Relaxed crystal structures

LaZnGa (C2/m), relaxed in r2SCAN:
{"group": "C2/m", "cell": {"a": 10.72, "b": 4.627, "c": 7.599, "beta": 134.21}, "sites": [["La", "4i", 0.2477, 0, 0.2144], ["Zn", "4i", 0.4422, 0, 0.7787], ["Ga", "4i", 0.0547, 0, 0.3932]]}

LaCdGa (C2/m), relaxed in r2SCAN:
{"group": "C2/m", "cell": {"a": 11.179, "b": 4.772, "c": 8.07, "beta": 135.84}, "sites": [["La", "4i", 0.2505, 0, 0.2133], ["Cd", "4i", 0.4379, 0, 0.7682], ["Ga", "4i", 0.0429, 0, 0.3887]]}

AcHgIn (C2/m), relaxed in r2SCAN:
{"group": "C2/m", "cell": {"a": 11.775, "b": 5.052, "c": 8.167, "beta": 132.89}, "sites": [["Ac", "4i", 0.0345, 0, 0.2901], ["Hg", "4i", 0.3346, 0, 0.281], ["In", "4i", 0.3377, 0, 0.8874]]}

AcCdIn (C2/m), relaxed in r2SCAN:
{"group": "C2/m", "cell": {"a": 11.879, "b": 5.11, "c": 8.219, "beta": 133.67}, "sites": [["Ac", "4i", 0.0326, 0, 0.2837], ["Cd", "4i", 0.3376, 0, 0.2834], ["In", "4i", 0.3357, 0, 0.8849]]}

LaHgAl (C2/m), relaxed in r2SCAN:
{"group": "C2/m", "cell": {"a": 11.106, "b": 4.756, "c": 7.82, "beta": 132.77}, "sites": [["La", "4i", 0.0366, 0, 0.2935], ["Hg", "4i", 0.3246, 0, 0.2682], ["Al", "4i", 0.3449, 0, 0.8965]]}
